Relaxed structures: Fm-3m KH(100) on R3m GeTe(11-20)

10 cells of KH(100) on 6 of GeTe(11-20), with [01-3] along [1-10-1]; the film is strained by +2.4% and −3.9% in the plane and +0.2% along its normal. The learned potential PET-MAD placed the film on the substrate, for up to three pairs of terminations. DFT then relaxed up to 6 Å on each side of the interface, with the rest of the substrate held and the rest of the film rigid, and the same atoms of each slab alone.

The interface (66 Ge, 70 H, 70 K and 66 Te atoms), relaxed in r2SCAN+rVV10:
272
Lattice="8.639 0 0 0.843 18.0058 0 0 0 56" pbc="T T F"
Te 4.105 2.761 7.432
Te 8.424 2.761 7.432
Te 4.386 8.762 7.432
Te 8.705 8.762 7.432
Te 4.667 14.764 7.432
Te 8.986 14.764 7.432
Ge 4.02 0.068 7.701
Ge 8.339 0.068 7.701
Ge 4.301 6.07 7.701
Ge 8.62 6.07 7.701
Ge 4.582 12.072 7.701
Ge 8.901 12.072 7.701
Ge 2.08 2.937 9.312
Ge 6.399 2.937 9.312
Ge 2.361 8.939 9.312
Ge 6.68 8.939 9.312
Ge 2.642 14.941 9.312
Ge 6.961 14.941 9.312
Te 2.084 5.783 9.505
Te 6.403 5.783 9.505
Te 2.365 11.785 9.505
Te 6.684 11.785 9.505
Te 2.646 17.787 9.505
Te 6.965 17.787 9.505
Te 4.142 2.795 11.698
Te 8.461 2.795 11.698
Te 4.423 8.796 11.698
Te 8.742 8.796 11.698
Te 4.704 14.798 11.698
Te 9.023 14.798 11.698
Ge 4.233 0.078 11.777
Ge 8.552 0.078 11.777
Ge 4.514 6.08 11.777
Ge 8.833 6.08 11.777
Ge 4.795 12.082 11.777
Ge 9.114 12.082 11.777
Ge 2.281 2.988 13.762
Ge 6.601 2.988 13.762
Te 2.133 5.795 13.762
Te 6.453 5.795 13.762
Ge 2.562 8.99 13.762
Ge 6.882 8.99 13.762
Te 2.414 11.797 13.762
Te 6.734 11.797 13.762
Ge 2.843 14.992 13.762
Ge 7.163 14.992 13.762
Te 2.695 17.799 13.762
Te 7.014 17.799 13.762
Te 4.152 2.794 15.85
Te 8.472 2.794 15.85
Ge 4.582 5.989 15.85
Ge 8.901 5.989 15.85
Te 4.433 8.796 15.85
Te 8.753 8.796 15.85
Ge 4.863 11.991 15.85
Ge 9.182 11.991 15.85
Te 4.714 14.798 15.85
Te 9.034 14.798 15.85
Ge 5.144 17.993 15.85
Ge 9.463 17.993 15.85
Ge 2.281 2.988 17.938
Ge 6.601 2.988 17.938
Te 2.133 5.795 17.938
Te 6.453 5.795 17.938
Ge 2.562 8.99 17.938
Ge 6.882 8.99 17.938
Te 2.414 11.797 17.938
Te 6.734 11.797 17.938
Ge 2.843 14.992 17.938
Ge 7.163 14.992 17.938
Te 2.695 17.799 17.938
Te 7.014 17.799 17.938
Te 4.152 2.794 20.027
Te 8.472 2.794 20.027
Ge 4.582 5.989 20.027
Ge 8.901 5.989 20.027
Te 4.433 8.796 20.027
Te 8.753 8.796 20.027
Ge 4.863 11.991 20.027
Ge 9.182 11.991 20.027
Te 4.714 14.798 20.027
Te 9.034 14.798 20.027
Ge 5.144 17.993 20.027
Ge 9.463 17.993 20.027
Ge 2.281 2.988 22.115
Ge 6.601 2.988 22.115
Te 2.133 5.795 22.115
Te 6.453 5.795 22.115
Ge 2.562 8.99 22.115
Ge 6.882 8.99 22.115
Te 2.414 11.797 22.115
Te 6.734 11.797 22.115
Ge 2.843 14.992 22.115
Ge 7.163 14.992 22.115
Te 2.695 17.799 22.115
Te 7.014 17.799 22.115
Ge 4.222 0.061 24.103
Ge 8.53 0.067 24.097
Ge 4.516 6.031 24.14
Ge 8.796 6.059 24.087
Ge 4.771 12.049 24.096
Ge 9.095 12.068 24.087
Te 4.101 2.775 24.206
Te 8.432 2.781 24.207
Te 4.388 8.789 24.198
Te 8.704 8.773 24.218
Te 4.66 14.774 24.222
Te 8.991 14.778 24.212
Te 6.308 5.792 26.24
Te 2.364 11.793 26.344
Ge 6.358 2.979 26.38
Te 2.066 5.779 26.37
Ge 2.41 8.947 26.43
Te 6.659 11.755 26.37
Ge 2.607 14.935 26.43
Te 2.62 17.791 26.35
Te 6.95 17.784 26.379
Ge 2.069 2.935 26.462
Ge 6.74 8.845 26.495
Ge 6.955 14.921 26.454
Ge 4.266 6.061 28.063
Ge 8.877 12.068 28.145
Ge 4.008 0.069 28.213
Ge 8.354 0.133 28.17
Ge 4.571 12.11 28.176
Te 8.364 2.791 28.278
Te 4.617 14.769 28.319
Te 4.072 2.745 28.361
Te 4.334 8.728 28.371
Te 8.737 8.753 28.392
Te 8.922 14.731 28.386
Ge 0.289 6.066 28.456
H 1.54 6.064 29.477
K 2.634 16.157 31.395
K 5.347 5.19 31.457
K 2.537 7.454 31.48
K 7.071 0.006 31.594
K 0.405 3.405 31.643
K 7.478 9.336 31.615
K 4.11 10.884 31.585
H 6.729 11.843 31.642
K 6.057 14.486 31.6
H 5.286 17.193 31.558
H 1.082 0.829 31.667
K 3.679 1.788 31.742
K 0.759 12.728 31.691
H 6.354 2.752 31.833
H 5.169 7.94 31.824
H 1.517 9.956 31.808
H 3.377 13.494 31.761
H 2.804 4.608 31.856
H 8.656 15.385 31.894
H 0.307 3.677 34.444
H 5.636 5.424 34.437
H 2.176 7.24 34.41
H 7.516 9.015 34.449
H 7.043 0.05 34.49
K 1.042 0.87 34.48
H 3.66 1.833 34.5
K 6.32 2.715 34.524
K 2.958 4.55 34.518
K 4.872 8.119 34.492
K 1.501 9.965 34.512
H 4.148 10.809 34.459
K 6.737 11.782 34.489
H 0.73 12.627 34.51
K 3.374 13.556 34.477
H 6.009 14.446 34.489
K 8.663 15.357 34.527
H 2.666 16.243 34.485
K 5.27 17.114 34.455
K 8.216 6.347 34.595
K 7.064 0.034 37.309
H 1.059 0.934 37.309
K 3.692 1.835 37.309
H 6.326 2.735 37.309
K 0.321 3.635 37.309
H 2.955 4.536 37.309
K 5.589 5.436 37.309
H 8.223 6.336 37.309
K 2.217 7.236 37.309
H 4.851 8.137 37.309
K 7.485 9.037 37.309
H 1.48 9.937 37.309
K 4.114 10.838 37.309
H 6.748 11.738 37.309
K 0.743 12.638 37.309
H 3.376 13.539 37.309
K 6.01 14.439 37.309
H 8.644 15.339 37.309
K 2.639 16.239 37.309
H 5.273 17.14 37.309
H 7.064 0.034 40.127
K 1.059 0.934 40.127
H 3.692 1.835 40.127
K 6.326 2.735 40.127
H 0.321 3.635 40.127
K 2.955 4.536 40.127
H 5.589 5.436 40.127
K 8.223 6.336 40.127
H 2.217 7.236 40.127
K 4.851 8.137 40.127
H 7.485 9.037 40.127
K 1.48 9.937 40.127
H 4.114 10.838 40.127
K 6.748 11.738 40.127
H 0.743 12.638 40.127
K 3.376 13.539 40.127
H 6.01 14.439 40.127
K 8.644 15.339 40.127
H 2.639 16.239 40.127
K 5.273 17.14 40.127
K 7.064 0.034 42.944
H 1.059 0.934 42.944
K 3.692 1.835 42.944
H 6.326 2.735 42.944
K 0.321 3.635 42.944
H 2.955 4.536 42.944
K 5.589 5.436 42.944
H 8.223 6.336 42.944
K 2.217 7.236 42.944
H 4.851 8.137 42.944
K 7.485 9.037 42.944
H 1.48 9.937 42.944
K 4.114 10.838 42.944
H 6.748 11.738 42.944
K 0.743 12.638 42.944
H 3.376 13.539 42.944
K 6.01 14.439 42.944
H 8.644 15.339 42.944
K 2.639 16.239 42.944
H 5.273 17.14 42.944
H 7.063 0.037 45.756
K 1.067 0.942 45.754
H 3.691 1.838 45.756
K 6.335 2.743 45.754
H 0.32 3.638 45.756
K 2.964 4.543 45.754
H 5.588 5.439 45.756
K 8.231 6.344 45.754
H 2.216 7.239 45.756
K 4.86 8.144 45.754
H 7.484 9.04 45.756
K 1.489 9.945 45.754
H 4.113 10.841 45.756
K 6.756 11.745 45.754
H 0.742 12.641 45.756
K 3.385 13.546 45.754
H 6.009 14.442 45.756
K 8.653 15.347 45.754
H 2.638 16.242 45.756
K 5.282 17.147 45.754
H 1.053 0.93 48.522
H 6.321 2.731 48.522
H 2.949 4.532 48.522
H 8.217 6.332 48.522
H 4.846 8.133 48.522
H 1.474 9.933 48.522
H 6.742 11.734 48.522
H 3.371 13.534 48.522
H 8.639 15.335 48.522
H 5.267 17.136 48.522
K 7.061 0.034 48.571
K 3.69 1.834 48.571
K 0.319 3.635 48.571
K 5.587 5.435 48.571
K 2.215 7.236 48.571
K 7.483 9.036 48.571
K 4.112 10.837 48.571
K 0.74 12.638 48.571
K 6.008 14.438 48.571
K 2.637 16.239 48.571

The strained slab of Fm-3m KH(100) alone (70 H and 70 K atoms), relaxed in r2SCAN+rVV10:
140
Lattice="8.639 0 0 0.843 18.0058 0 0 0 30.24" pbc="T T F"
K 7.037 0.018 6.676
H 1.025 0.911 6.739
K 3.662 1.806 6.704
H 6.292 2.713 6.731
K 0.293 3.616 6.68
H 2.922 4.513 6.733
K 5.556 5.414 6.674
H 8.189 6.314 6.724
K 2.188 7.219 6.682
H 4.819 8.113 6.741
K 7.458 9.016 6.681
H 1.448 9.916 6.728
K 4.084 10.819 6.68
H 6.717 11.718 6.729
K 0.717 12.616 6.68
H 3.343 13.515 6.73
K 5.981 14.418 6.689
H 8.609 15.319 6.737
K 2.608 16.217 6.679
H 5.234 17.115 6.735
H 7.026 0.022 9.502
K 1.03 0.92 9.514
H 3.659 1.821 9.509
K 6.302 2.722 9.51
H 0.292 3.619 9.502
K 2.929 4.522 9.512
H 5.561 5.419 9.505
K 8.198 6.318 9.506
H 2.187 7.221 9.502
K 4.826 8.119 9.509
H 7.459 9.022 9.501
K 1.455 9.922 9.512
H 4.085 10.822 9.501
K 6.723 11.72 9.512
H 0.713 12.621 9.503
K 3.353 13.524 9.509
H 5.979 14.422 9.506
K 8.619 15.324 9.513
H 2.607 16.224 9.503
K 5.242 17.13 9.514
K 7.042 0.017 12.305
H 1.036 0.918 12.305
K 3.67 1.818 12.305
H 6.304 2.718 12.305
K 0.299 3.619 12.305
H 2.933 4.519 12.305
K 5.567 5.419 12.305
H 8.201 6.319 12.305
K 2.195 7.22 12.305
H 4.829 8.12 12.305
K 7.463 9.02 12.305
H 1.458 9.921 12.305
K 4.092 10.821 12.305
H 6.726 11.721 12.305
K 0.72 12.621 12.305
H 3.354 13.522 12.305
K 5.988 14.422 12.305
H 8.622 15.322 12.305
K 2.617 16.223 12.305
H 5.251 17.123 12.305
H 7.042 0.017 15.122
K 1.036 0.918 15.122
H 3.67 1.818 15.122
K 6.304 2.718 15.122
H 0.299 3.619 15.122
K 2.933 4.519 15.122
H 5.567 5.419 15.122
K 8.201 6.319 15.122
H 2.195 7.22 15.122
K 4.829 8.12 15.122
H 7.463 9.02 15.122
K 1.458 9.921 15.122
H 4.092 10.821 15.122
K 6.726 11.721 15.122
H 0.72 12.621 15.122
K 3.354 13.522 15.122
H 5.988 14.422 15.122
K 8.622 15.322 15.122
H 2.617 16.223 15.122
K 5.251 17.123 15.122
K 7.042 0.017 17.939
H 1.036 0.918 17.939
K 3.67 1.818 17.939
H 6.304 2.718 17.939
K 0.299 3.619 17.939
H 2.933 4.519 17.939
K 5.567 5.419 17.939
H 8.201 6.319 17.939
K 2.195 7.22 17.939
H 4.829 8.12 17.939
K 7.463 9.02 17.939
H 1.458 9.921 17.939
K 4.092 10.821 17.939
H 6.726 11.721 17.939
K 0.72 12.621 17.939
H 3.354 13.522 17.939
K 5.988 14.422 17.939
H 8.622 15.322 17.939
K 2.617 16.223 17.939
H 5.251 17.123 17.939
K 1.045 0.925 20.749
K 6.313 2.726 20.749
K 2.941 4.526 20.749
K 8.209 6.327 20.749
K 4.838 8.127 20.749
K 1.467 9.928 20.749
K 6.734 11.729 20.749
K 3.363 13.529 20.749
K 8.631 15.33 20.749
K 5.259 17.131 20.749
H 7.041 0.02 20.751
H 3.669 1.821 20.751
H 0.298 3.621 20.751
H 5.566 5.422 20.751
H 2.194 7.223 20.751
H 7.462 9.023 20.751
H 4.091 10.824 20.751
H 0.719 12.624 20.751
H 5.987 14.425 20.751
H 2.616 16.226 20.751
H 1.031 0.913 23.517
H 6.298 2.714 23.517
H 2.927 4.515 23.517
H 8.195 6.315 23.517
H 4.824 8.116 23.517
H 1.452 9.916 23.517
H 6.72 11.717 23.517
H 3.349 13.518 23.517
H 8.616 15.318 23.517
H 5.245 17.119 23.517
K 7.039 0.017 23.566
K 3.668 1.817 23.566
K 0.297 3.618 23.566
K 5.564 5.418 23.566
K 2.193 7.219 23.566
K 7.461 9.02 23.566
K 4.09 10.82 23.566
K 0.718 12.621 23.566
K 5.986 14.421 23.566
K 2.615 16.222 23.566
